Relaxed structures: R3m Ga3PO7(11-20) on P21/c La2SiO5(010)

4 cells of Ga3PO7(11-20) on 2 of La2SiO5(010), with [2-201] along [101]; the film is strained by +3.8% and −3.1% in the plane and +0.6% along its normal. The learned potential PET-MAD placed the film on the substrate, for up to three pairs of terminations. DFT then relaxed up to 6 Å on each side of the interface, with the rest of the substrate held and the rest of the film rigid, and the same atoms of each slab alone.

The strained slab of R3m Ga3PO7(11-20) alone (60 Ga, 140 O and 20 P atoms), relaxed in r2SCAN+rVV10:
220
Lattice="4.0497 8.7938 0 -9.9737 8.7938 0 0 0 33.6" pbc="T T F"
O -4.564 4.246 7.325
O -0.046 6.456 7.328
O -2.905 8.004 7.346
O -9.549 8.645 7.324
O -5.036 10.864 7.324
O 1.621 10.209 7.352
O -7.895 12.409 7.351
O -3.366 14.607 7.351
Ga -1.787 6.757 7.766
Ga 2.735 8.957 7.767
Ga -6.777 11.163 7.766
Ga -2.253 13.356 7.767
P -3.947 4.518 8.728
O -3.06 5.753 8.739
P 0.569 6.725 8.732
O 1.453 7.964 8.746
P -8.933 8.917 8.726
O -8.047 10.153 8.737
P -4.418 11.123 8.728
O -3.537 12.365 8.747
O -0.6 3.556 8.919
Ga 1.142 3.683 8.919
O -5.584 7.957 8.919
Ga -3.841 8.081 8.913
O -1.061 10.137 8.916
Ga 0.681 10.268 8.919
O -6.05 14.535 8.917
Ga -4.307 14.666 8.918
O -3.148 3.353 9.227
O 1.374 5.56 9.224
O -8.133 7.752 9.225
O -3.604 9.959 9.206
O -0.213 0.298 9.608
O -5.202 4.694 9.609
O -0.685 6.894 9.615
O -5.668 11.284 9.616
Ga -1.552 3.304 10.419
Ga -6.537 7.702 10.417
Ga -2.018 9.9 10.415
Ga -7.004 14.296 10.417
O -2.698 8.09 10.462
O 1.827 10.285 10.465
O -7.681 12.484 10.462
O -3.161 14.683 10.464
O -2.291 4.853 11.333
Ga -1.805 6.703 11.302
O 2.231 7.05 11.334
Ga 2.716 8.898 11.302
O -7.278 9.249 11.332
Ga -6.79 11.097 11.301
O -2.759 11.447 11.331
Ga -2.272 13.296 11.301
O -0.158 3.039 11.622
O -5.145 7.435 11.623
O -0.627 9.634 11.623
O -5.613 14.03 11.622
O -0.194 0.305 12.837
P 0.649 3.401 12.84
Ga -3.357 4.479 12.838
O -5.181 4.702 12.837
O 1.278 4.789 12.84
Ga 1.161 6.677 12.838
O -3.129 6.788 12.838
O -0.663 6.9 12.837
P -4.338 7.798 12.84
Ga -8.344 8.876 12.838
O 1.389 8.986 12.838
O -3.708 9.186 12.84
P 0.181 9.996 12.84
Ga -3.826 11.074 12.838
O -8.116 11.185 12.838
O -5.649 11.297 12.837
O 0.81 11.384 12.84
O -3.597 13.383 12.838
P -4.806 14.393 12.84
O -4.177 15.781 12.84
O -0.123 3.062 14.094
O -5.11 7.459 14.094
O -0.591 9.657 14.094
O -5.578 14.054 14.094
O -2.297 4.824 14.34
O 2.221 7.022 14.34
O -7.284 9.221 14.34
O -2.765 11.419 14.34
Ga -1.755 6.676 14.366
Ga 2.764 8.874 14.366
Ga -6.742 11.072 14.366
Ga -2.223 13.271 14.366
Ga -1.522 3.376 15.275
Ga -6.509 7.773 15.275
O -2.533 8.122 15.301
Ga -1.99 9.972 15.275
O 1.985 10.32 15.301
O -7.52 12.519 15.301
Ga -6.977 14.369 15.275
O -3.002 14.717 15.301
O -0.364 6.362 15.557
O -5.35 10.759 15.557
O -0.832 12.957 15.557
O -5.819 17.354 15.557
Ga 1.396 3.38 16.805
O -2.894 3.49 16.805
O -0.428 3.602 16.804
P -4.103 4.5 16.808
O 1.624 5.689 16.805
O -3.474 5.888 16.807
P 0.415 6.698 16.808
Ga -3.591 7.777 16.805
O -7.881 7.887 16.805
O -5.415 7.999 16.804
O 1.044 8.087 16.807
P -9.09 8.897 16.808
Ga 0.927 9.975 16.805
O -3.363 10.086 16.805
O -0.897 10.198 16.804
O -8.461 10.285 16.807
P -4.572 11.095 16.808
O -3.943 12.484 16.807
Ga -4.06 14.372 16.805
O -5.884 14.595 16.804
O -0.357 6.359 18.062
O -5.344 10.756 18.062
O -0.826 12.955 18.062
O -5.812 17.352 18.062
Ga -1.52 3.378 18.334
Ga -6.507 7.775 18.334
O -2.531 8.122 18.307
Ga -1.989 9.973 18.334
O 1.987 10.32 18.307
O -7.518 12.519 18.307
Ga -6.976 14.37 18.334
O -3 14.717 18.307
Ga -1.756 6.674 19.243
Ga 2.762 8.873 19.243
Ga -6.743 11.071 19.243
Ga -2.225 13.27 19.243
O -2.299 4.824 19.269
O 2.22 7.023 19.269
O -7.285 9.221 19.269
O -2.767 11.42 19.269
O -0.129 3.064 19.525
O -5.116 7.461 19.525
O -0.598 9.66 19.525
O -5.585 14.056 19.525
O -0.194 0.305 20.772
P 0.649 3.401 20.775
Ga -3.357 4.479 20.773
O -5.181 4.702 20.772
O 1.278 4.789 20.774
Ga 1.161 6.677 20.773
O -3.129 6.788 20.773
O -0.663 6.9 20.772
P -4.338 7.798 20.775
Ga -8.344 8.876 20.773
O 1.389 8.986 20.773
O -3.708 9.186 20.774
P 0.181 9.996 20.775
Ga -3.826 11.074 20.773
O -8.116 11.185 20.773
O -5.649 11.297 20.772
O 0.81 11.384 20.774
O -3.597 13.383 20.773
P -4.806 14.393 20.775
O -4.177 15.781 20.774
O -0.149 3.037 21.998
O -5.135 7.434 21.998
O -0.617 9.633 21.998
O -5.604 14.029 21.998
O -2.285 4.851 22.273
Ga -1.807 6.702 22.309
O 2.234 7.05 22.273
Ga 2.712 8.901 22.309
O -7.271 9.248 22.273
Ga -6.793 11.099 22.309
O -2.753 11.447 22.273
Ga -2.275 13.298 22.309
Ga -1.543 3.306 23.198
Ga -6.53 7.703 23.198
O -2.687 8.09 23.157
Ga -2.012 9.902 23.198
O 1.831 10.288 23.157
O -7.674 12.487 23.157
Ga -6.999 14.299 23.198
O -3.156 14.685 23.157
O -0.218 0.292 24.027
O -5.205 4.689 24.027
O -0.686 6.887 24.027
O -5.673 11.284 24.027
O -3.143 3.359 24.388
O 1.375 5.557 24.388
O -8.13 7.756 24.388
O -3.612 9.954 24.388
O -0.596 3.554 24.701
Ga 1.147 3.682 24.7
O -5.582 7.951 24.701
Ga -3.84 8.079 24.7
O -1.064 10.149 24.701
Ga 0.678 10.277 24.7
O -6.051 14.546 24.701
Ga -4.309 14.674 24.7
O -3.046 5.764 24.849
O 1.472 7.963 24.849
O -8.033 10.161 24.849
O -3.515 12.36 24.849
P -3.932 4.531 24.892
P 0.586 6.729 24.892
P -8.919 8.928 24.892
P -4.4 11.126 24.892
Ga -1.765 6.773 25.82
Ga 2.754 8.971 25.82
Ga -6.751 11.17 25.82
Ga -2.233 13.368 25.82
O -4.543 4.279 26.3
O -0.025 6.478 26.3
O -2.901 7.996 26.265
O -9.53 8.676 26.3
O 1.617 10.195 26.265
O -5.012 10.875 26.3
O -7.888 12.393 26.265
O -3.37 14.591 26.265
